Relaxed structures from a DFT study of one Ag atom on free-standing monolayer 1H-MoS2 with a 21.8° tilt boundary of pentagons and heptagons, with S-S bonds

They can include metastable forms and reference structures, such as a clean host or a free molecule. Learned potentials proposed many of the starting structures, and made any amorphous part.

A slab (1 Ag, 40 Mo and 80 S atoms, net moment 1 μB), relaxed in r2SCAN+rVV10:
121
Lattice="16.932 0 0 0 20.971 0 0 0 17" pbc="T T F"
S 15.115 1.05 6.024
S 6.646 1.052 6.019
S 5.454 9.042 6.045
S 13.92 9.04 6.043
S 5.451 11.921 6.04
S 13.914 11.92 6.038
S 6.634 19.923 6.017
S 15.093 19.921 6.003
S 3.727 0.014 6.077
S 12.191 0.005 6.079
S 1.244 1.8 6.147
S 9.7 1.784 6.143
S 4.206 3.071 6.069
S 12.67 3.062 6.068
S 7.273 4.029 6.101
S 15.742 4.027 6.104
S 1.8 5.025 6.105
S 10.262 5.017 6.101
S 4.809 6.075 6.115
S 13.273 6.069 6.114
S 7.918 7.184 6.128
S 16.385 7.181 6.129
S 2.36 8.207 6.08
S 10.825 8.204 6.079
S 8.395 10.48 6.143
S 16.863 10.477 6.144
S 2.358 12.757 6.074
S 10.816 12.759 6.071
S 7.909 13.783 6.118
S 16.381 13.773 6.118
S 4.798 14.894 6.105
S 13.253 14.891 6.102
S 1.794 15.944 6.09
S 10.247 15.955 6.093
S 7.259 16.94 6.088
S 15.72 16.922 6.093
S 4.191 17.908 6.058
S 12.649 17.907 6.057
S 9.686 19.2 6.141
S 1.231 19.21 6.157
Mo 14.543 13.575 7.648
Mo 11.424 14.559 7.649
Mo 0.021 15.54 7.649
Mo 8.472 15.557 7.648
Mo 5.424 16.599 7.649
Mo 13.87 16.591 7.65
Mo 7.89 18.664 7.649
Mo 16.349 18.658 7.626
Mo 1.988 0.038 7.661
Mo 10.442 0.007 7.655
Mo 4.824 1.421 7.658
Mo 13.286 1.415 7.659
Mo 7.905 2.302 7.656
Mo 16.38 2.305 7.662
Mo 2.424 3.299 7.665
Mo 10.884 3.286 7.658
Mo 5.438 4.374 7.661
Mo 13.901 4.369 7.66
Mo 0.024 5.414 7.662
Mo 8.486 5.412 7.659
Mo 2.978 6.413 7.663
Mo 11.442 6.406 7.659
Mo 6.087 7.395 7.661
Mo 14.552 7.391 7.659
Mo 0.603 8.668 7.66
Mo 9.068 8.669 7.659
Mo 3.75 9.325 7.659
Mo 12.215 9.323 7.656
Mo 6.488 10.485 7.657
Mo 14.954 10.484 7.655
Mo 3.747 11.641 7.655
Mo 12.209 11.643 7.651
Mo 0.602 12.291 7.653
Mo 9.06 12.297 7.652
Mo 6.078 13.574 7.651
Mo 2.969 14.556 7.655
Mo 2.415 17.672 7.652
Mo 10.867 17.688 7.651
Mo 4.809 19.555 7.652
Mo 13.274 19.551 7.653
S 1.237 19.197 9.148
S 3.736 0.01 9.236
S 12.186 0.001 9.233
S 1.242 1.801 9.178
S 9.699 1.782 9.169
S 12.666 3.063 9.25
S 7.275 4.026 9.217
S 15.74 4.03 9.219
S 1.8 5.027 9.222
S 10.262 5.017 9.216
S 4.81 6.075 9.209
S 13.273 6.071 9.206
S 7.919 7.184 9.192
S 16.383 7.184 9.193
S 2.36 8.211 9.242
S 10.826 8.207 9.238
S 8.396 10.486 9.168
S 16.861 10.482 9.168
S 2.356 12.755 9.235
S 10.816 12.76 9.23
S 7.91 13.786 9.181
S 16.379 13.772 9.18
S 4.803 14.896 9.197
S 13.25 14.887 9.193
S 1.789 15.946 9.209
S 10.245 15.952 9.205
S 7.26 16.94 9.207
S 15.718 16.91 9.191
S 4.197 17.904 9.242
S 12.649 17.906 9.242
S 9.683 19.196 9.16
S 15.107 19.965 9.246
S 6.651 1.047 9.29
S 15.111 1.091 9.317
S 4.211 3.068 9.253
S 5.456 9.046 9.273
S 13.919 9.044 9.27
S 5.452 11.926 9.268
S 13.913 11.925 9.264
S 6.636 19.918 9.283
Ag 16.52 18.544 10.997

A slab (1 Ag, 40 Mo and 80 S atoms, net moment 1 μB), relaxed in r2SCAN+rVV10:
121
Lattice="16.932 0 0 0 20.971 0 0 0 17" pbc="T T F"
S 6.653 1.044 6.121
S 15.117 1.04 6.121
S 5.468 9.04 6.133
S 13.935 9.038 6.133
S 5.466 11.921 6.134
S 13.933 11.922 6.134
S 6.65 19.914 6.122
S 15.111 19.912 6.121
S 9.708 1.773 6.241
S 4.213 3.064 6.166
S 12.677 3.054 6.162
S 7.283 4.024 6.192
S 15.748 4.023 6.199
S 1.812 5.017 6.2
S 10.273 5.012 6.192
S 4.819 6.069 6.206
S 13.283 6.065 6.203
S 7.931 7.18 6.215
S 16.399 7.177 6.221
S 2.373 8.204 6.171
S 10.838 8.201 6.165
S 8.411 10.48 6.234
S 16.878 10.48 6.238
S 2.371 12.758 6.173
S 10.836 12.758 6.166
S 7.928 13.781 6.217
S 16.397 13.782 6.223
S 4.815 14.892 6.209
S 13.279 14.893 6.205
S 1.809 15.946 6.203
S 10.269 15.948 6.194
S 7.279 16.935 6.194
S 15.743 16.931 6.199
S 4.208 17.897 6.169
S 12.672 17.903 6.162
S 9.704 19.189 6.243
S 3.741 20.966 6.175
S 12.201 20.966 6.181
S 1.252 1.787 6.264
S 1.245 19.179 6.268
Mo 8.498 5.409 7.748
Mo 11.452 6.405 7.747
Mo 6.099 7.391 7.748
Mo 14.563 7.387 7.749
Mo 9.083 8.666 7.745
Mo 3.765 9.322 7.748
Mo 12.227 9.321 7.744
Mo 6.504 10.48 7.747
Mo 14.969 10.48 7.747
Mo 3.764 11.639 7.749
Mo 12.226 11.638 7.745
Mo 9.08 12.294 7.747
Mo 11.448 14.554 7.749
Mo 2.006 0.001 7.755
Mo 4.829 1.414 7.757
Mo 13.292 1.413 7.757
Mo 7.914 2.299 7.752
Mo 16.367 2.302 7.758
Mo 2.443 3.304 7.767
Mo 10.892 3.281 7.752
Mo 5.45 4.369 7.754
Mo 13.907 4.366 7.754
Mo 0.034 5.408 7.757
Mo 2.989 6.41 7.755
Mo 0.616 8.667 7.751
Mo 0.615 12.293 7.752
Mo 6.097 13.57 7.75
Mo 14.56 13.571 7.75
Mo 2.985 14.551 7.758
Mo 0.03 15.551 7.759
Mo 8.494 15.551 7.75
Mo 5.446 16.592 7.757
Mo 13.903 16.592 7.755
Mo 2.439 17.661 7.77
Mo 10.888 17.679 7.753
Mo 16.36 18.649 7.759
Mo 7.91 18.659 7.754
Mo 4.826 19.547 7.759
Mo 13.287 19.544 7.757
Mo 10.452 20.968 7.755
S 1.241 1.795 9.271
S 9.707 1.777 9.264
S 12.672 3.063 9.346
S 7.289 4.027 9.309
S 15.741 4.03 9.314
S 1.811 5.032 9.318
S 10.272 5.017 9.306
S 4.824 6.075 9.298
S 13.28 6.071 9.296
S 7.932 7.182 9.278
S 16.395 7.183 9.283
S 2.374 8.212 9.331
S 10.838 8.205 9.326
S 8.412 10.479 9.258
S 16.874 10.479 9.262
S 2.372 12.749 9.333
S 10.835 12.754 9.327
S 7.93 13.777 9.281
S 16.392 13.775 9.285
S 4.821 14.886 9.301
S 13.276 14.887 9.298
S 1.807 15.931 9.32
S 10.268 15.943 9.308
S 7.285 16.933 9.312
S 15.736 16.925 9.318
S 12.667 17.896 9.348
S 1.233 19.175 9.271
S 9.704 19.186 9.265
S 3.747 20.968 9.338
S 12.197 20.966 9.331
S 6.659 1.046 9.387
S 15.122 1.052 9.401
S 4.229 3.069 9.351
S 5.47 9.042 9.361
S 13.931 9.04 9.359
S 5.468 11.918 9.362
S 13.929 11.918 9.36
S 4.224 17.894 9.354
S 6.656 19.914 9.388
S 15.112 19.898 9.401
Ag 0.47 -0.001 10.879

A slab (1 Ag, 40 Mo and 80 S atoms, net moment 1 μB), relaxed in r2SCAN+rVV10:
121
Lattice="16.932 0 0 0 20.971 0 0 0 17" pbc="T T F"
S 6.6 1.038 6.102
S 15.076 1.05 6.132
S 5.461 9.041 6.147
S 13.922 9.044 6.146
S 5.461 11.929 6.147
S 13.922 11.926 6.145
S 6.6 19.933 6.101
S 15.077 19.921 6.131
S 3.695 0 6.19
S 12.149 0 6.208
S 9.683 1.795 6.236
S 4.181 3.062 6.181
S 12.656 3.062 6.172
S 7.269 3.983 6.22
S 15.725 4.034 6.212
S 1.792 5.016 6.213
S 10.256 5.011 6.201
S 4.811 6.06 6.223
S 13.268 6.072 6.217
S 7.918 7.165 6.227
S 16.386 7.182 6.232
S 2.367 8.198 6.188
S 10.826 8.2 6.182
S 8.405 10.485 6.249
S 2.367 12.772 6.187
S 10.826 12.771 6.181
S 7.919 13.806 6.226
S 16.386 13.788 6.231
S 4.812 14.91 6.222
S 13.268 14.898 6.215
S 1.792 15.954 6.211
S 10.256 15.959 6.2
S 15.725 16.937 6.211
S 7.269 16.988 6.219
S 4.181 17.909 6.179
S 12.656 17.909 6.171
S 9.683 19.176 6.235
S 1.21 1.789 6.277
S 16.87 10.485 6.251
S 1.21 19.182 6.277
Mo 1.962 0 7.767
Mo 10.365 0 7.766
Mo 4.794 1.412 7.771
Mo 13.256 1.421 7.769
Mo 7.923 2.236 7.765
Mo 16.329 2.311 7.771
Mo 2.41 3.301 7.782
Mo 10.869 3.282 7.765
Mo 5.43 4.352 7.769
Mo 13.885 4.373 7.767
Mo 0.017 5.414 7.771
Mo 8.485 5.389 7.762
Mo 2.978 6.398 7.77
Mo 11.436 6.397 7.761
Mo 6.091 7.383 7.762
Mo 14.551 7.391 7.762
Mo 0.604 8.668 7.764
Mo 9.067 8.659 7.758
Mo 3.76 9.321 7.761
Mo 12.22 9.321 7.757
Mo 6.498 10.485 7.758
Mo 14.959 10.485 7.759
Mo 12.22 11.65 7.756
Mo 3.76 11.65 7.76
Mo 0.605 12.302 7.763
Mo 9.067 12.311 7.757
Mo 6.091 13.588 7.76
Mo 14.551 13.58 7.761
Mo 2.978 14.573 7.768
Mo 11.436 14.573 7.759
Mo 0.018 15.556 7.769
Mo 8.485 15.582 7.76
Mo 5.43 16.619 7.767
Mo 13.885 16.598 7.766
Mo 2.41 17.67 7.781
Mo 10.869 17.689 7.764
Mo 7.923 18.735 7.764
Mo 16.329 18.66 7.77
Mo 13.256 19.549 7.768
Mo 4.794 19.558 7.77
S 3.701 -0.001 9.348
S 12.144 -0.001 9.327
S 1.198 1.795 9.286
S 9.683 1.798 9.294
S 7.275 3.985 9.309
S 15.717 4.04 9.329
S 1.79 5.032 9.334
S 10.255 5.016 9.323
S 4.817 6.067 9.309
S 13.265 6.078 9.309
S 7.92 7.168 9.293
S 16.382 7.189 9.299
S 2.367 8.208 9.34
S 10.826 8.204 9.335
S 8.405 10.486 9.266
S 16.867 10.486 9.272
S 2.368 12.763 9.339
S 10.826 12.768 9.334
S 7.92 13.803 9.292
S 16.382 13.781 9.298
S 4.817 14.904 9.308
S 13.265 14.893 9.308
S 1.79 15.938 9.333
S 10.255 15.955 9.322
S 15.717 16.93 9.327
S 7.275 16.985 9.308
S 1.198 19.175 9.286
S 9.683 19.172 9.293
S 6.607 1.038 9.432
S 15.079 1.062 9.415
S 4.197 3.066 9.366
S 12.651 3.069 9.361
S 5.462 9.044 9.372
S 13.918 9.047 9.373
S 5.463 11.927 9.372
S 13.918 11.924 9.372
S 4.197 17.904 9.365
S 12.651 17.901 9.359
S 6.607 19.932 9.432
S 15.079 19.908 9.413
Ag 0.442 -0.001 10.899

A slab (1 Ag, 40 Mo and 80 S atoms, net moment 1 μB), relaxed in r2SCAN+rVV10:
121
Lattice="16.932 0 0 0 20.971 0 0 0 17" pbc="T T F"
S 5.457 9.03 6.648
S 13.907 9.035 6.65
S 5.457 11.939 6.647
S 13.907 11.935 6.649
S 2.357 8.188 6.693
S 10.807 8.191 6.693
S 8.395 10.485 6.747
S 16.856 10.485 6.74
S 2.356 12.783 6.692
S 10.806 12.78 6.692
S 6.639 1.045 6.81
S 4.188 3.033 6.848
S 7.274 3.996 6.819
S 1.8 4.995 6.829
S 10.262 4.996 6.801
S 4.809 6.039 6.785
S 13.263 6.053 6.795
S 7.913 7.16 6.764
S 16.378 7.187 6.771
S 7.912 13.81 6.762
S 16.377 13.784 6.77
S 4.807 14.931 6.783
S 13.262 14.918 6.793
S 1.799 15.975 6.827
S 10.261 15.976 6.8
S 7.273 16.973 6.817
S 4.186 17.938 6.847
S 6.637 19.923 6.81
S 3.723 0 6.909
S 9.724 1.753 6.934
S 12.691 3.034 6.881
S 15.732 4.028 6.902
S 15.73 16.943 6.901
S 12.689 17.938 6.88
S 9.722 19.221 6.934
S 12.247 0.001 6.964
S 15.134 1.061 7.028
S 15.133 19.911 7.028
S 1.2 1.765 7.099
S 1.199 19.206 7.099
Mo 8.477 5.427 8.34
Mo 2.982 6.441 8.328
Mo 11.424 6.443 8.323
Mo 6.085 7.405 8.291
Mo 14.539 7.427 8.299
Mo 0.601 8.695 8.271
Mo 9.055 8.676 8.274
Mo 3.741 9.335 8.252
Mo 12.192 9.336 8.255
Mo 6.487 10.485 8.255
Mo 14.944 10.486 8.254
Mo 3.741 11.635 8.251
Mo 12.191 11.635 8.255
Mo 0.6 12.275 8.27
Mo 9.055 12.295 8.274
Mo 14.538 13.544 8.298
Mo 6.084 13.565 8.289
Mo 2.981 14.53 8.326
Mo 11.423 14.528 8.322
Mo 8.476 15.544 8.339
Mo 7.918 2.311 8.42
Mo 10.875 3.316 8.415
Mo 5.446 4.378 8.38
Mo 13.887 4.438 8.425
Mo 0.026 5.492 8.369
Mo 0.024 15.479 8.368
Mo 13.886 16.534 8.424
Mo 5.444 16.592 8.378
Mo 10.873 17.657 8.414
Mo 7.916 18.657 8.419
Mo 10.468 0.002 8.486
Mo 4.834 1.417 8.47
Mo 2.441 3.334 8.462
Mo 2.44 17.637 8.461
Mo 4.832 19.552 8.469
Mo 2.092 0 8.587
Mo 13.26 1.457 8.566
Mo 16.329 2.466 8.615
Mo 16.328 18.504 8.614
Mo 13.259 19.514 8.566
Ag 16.565 -0.001 9.756
S 7.905 7.223 9.835
S 16.375 7.287 9.846
S 8.378 10.486 9.782
S 16.843 10.486 9.78
S 7.904 13.748 9.834
S 16.374 13.685 9.844
S 7.283 4.07 9.937
S 1.813 5.125 9.941
S 10.241 5.09 9.913
S 4.818 6.123 9.876
S 13.24 6.175 9.897
S 2.359 8.269 9.864
S 10.804 8.262 9.867
S 5.444 9.066 9.876
S 13.894 9.08 9.882
S 5.443 11.905 9.875
S 13.894 11.892 9.881
S 2.358 12.702 9.863
S 10.803 12.709 9.866
S 4.817 14.847 9.874
S 13.239 14.796 9.896
S 1.812 15.845 9.94
S 10.24 15.881 9.912
S 7.282 16.899 9.936
S 9.701 19.152 9.949
S 9.703 1.821 9.95
S 4.246 3.12 10.028
S 15.73 4.285 10.02
S 15.728 16.685 10.019
S 4.245 17.85 10.027
S 3.835 0 10.124
S 12.184 0 10.113
S 6.692 1.054 10.066
S 1.347 1.91 10.083
S 12.608 3.185 10.055
S 12.606 17.786 10.054
S 1.347 19.061 10.083
S 6.69 19.913 10.066
S 14.936 1.522 10.353
S 14.936 19.448 10.352

A slab (40 Mo and 80 S atoms), relaxed in r2SCAN+rVV10:
120
Lattice="16.932 0 0 0 20.971 0 0 0 17" pbc="T T F"
S 6.599 1.036 6.831
S 15.064 1.037 6.831
S 6.598 19.933 6.831
S 15.064 19.933 6.83
S 3.672 0 6.94
S 12.138 0.001 6.94
S 4.191 3.057 6.906
S 12.657 3.057 6.906
S 1.795 5.01 6.94
S 10.261 5.01 6.94
S 2.37 8.195 6.927
S 10.836 8.195 6.927
S 5.464 9.041 6.89
S 13.93 9.042 6.89
S 5.464 11.929 6.89
S 13.93 11.929 6.89
S 2.37 12.775 6.927
S 10.836 12.775 6.927
S 1.794 15.961 6.939
S 10.26 15.961 6.939
S 4.19 17.913 6.905
S 12.656 17.914 6.905
S 1.213 1.797 6.97
S 9.679 1.797 6.97
S 7.271 3.983 6.957
S 15.737 3.983 6.957
S 4.816 6.061 6.957
S 13.281 6.061 6.957
S 7.924 7.164 6.969
S 16.39 7.165 6.969
S 8.412 10.485 6.994
S 16.878 10.485 6.994
S 7.924 13.806 6.968
S 16.39 13.806 6.968
S 4.815 14.909 6.956
S 13.281 14.91 6.956
S 7.271 16.987 6.956
S 15.737 16.987 6.956
S 1.212 19.175 6.97
S 9.678 19.175 6.97
Mo 1.893 0 8.5
Mo 10.359 0.001 8.5
Mo 4.795 1.412 8.5
Mo 13.261 1.413 8.5
Mo 7.92 2.232 8.501
Mo 16.385 2.234 8.5
Mo 2.405 3.276 8.5
Mo 10.871 3.277 8.501
Mo 5.428 4.35 8.501
Mo 13.894 4.35 8.501
Mo 0.023 5.386 8.501
Mo 8.489 5.386 8.501
Mo 2.981 6.388 8.501
Mo 11.447 6.388 8.502
Mo 6.094 7.38 8.502
Mo 14.56 7.38 8.502
Mo 0.608 8.656 8.502
Mo 9.074 8.656 8.502
Mo 3.763 9.319 8.502
Mo 12.229 9.319 8.502
Mo 6.502 10.485 8.502
Mo 14.968 10.485 8.502
Mo 3.763 11.651 8.502
Mo 12.229 11.651 8.502
Mo 0.608 12.314 8.501
Mo 9.074 12.314 8.502
Mo 6.094 13.59 8.501
Mo 14.56 13.591 8.501
Mo 2.981 14.583 8.501
Mo 11.447 14.583 8.501
Mo 0.023 15.584 8.5
Mo 8.489 15.584 8.5
Mo 5.427 16.62 8.5
Mo 13.893 16.621 8.5
Mo 2.405 17.694 8.5
Mo 10.87 17.695 8.5
Mo 7.918 18.736 8.5
Mo 16.384 18.736 8.499
Mo 4.794 19.558 8.5
Mo 13.26 19.558 8.499
S 1.213 1.796 10.03
S 9.679 1.796 10.03
S 7.271 3.982 10.044
S 15.737 3.983 10.044
S 4.816 6.06 10.046
S 13.281 6.06 10.046
S 7.924 7.164 10.034
S 16.39 7.164 10.034
S 8.412 10.485 10.009
S 16.878 10.485 10.009
S 7.924 13.807 10.034
S 16.39 13.807 10.034
S 4.815 14.91 10.045
S 13.281 14.911 10.045
S 7.271 16.987 10.044
S 15.737 16.988 10.044
S 1.212 19.175 10.029
S 9.678 19.175 10.029
S 3.672 0 10.059
S 12.138 0 10.059
S 4.191 3.056 10.095
S 12.657 3.057 10.095
S 1.795 5.009 10.062
S 10.261 5.009 10.062
S 2.37 8.195 10.076
S 10.836 8.195 10.077
S 5.465 9.041 10.114
S 13.931 9.042 10.114
S 5.465 11.929 10.113
S 13.931 11.93 10.113
S 2.37 12.776 10.076
S 10.836 12.776 10.076
S 1.794 15.962 10.061
S 10.26 15.962 10.061
S 4.19 17.914 10.094
S 12.656 17.914 10.094
S 6.599 1.036 10.169
S 15.065 1.036 10.17
S 6.597 19.933 10.169
S 15.063 19.933 10.168
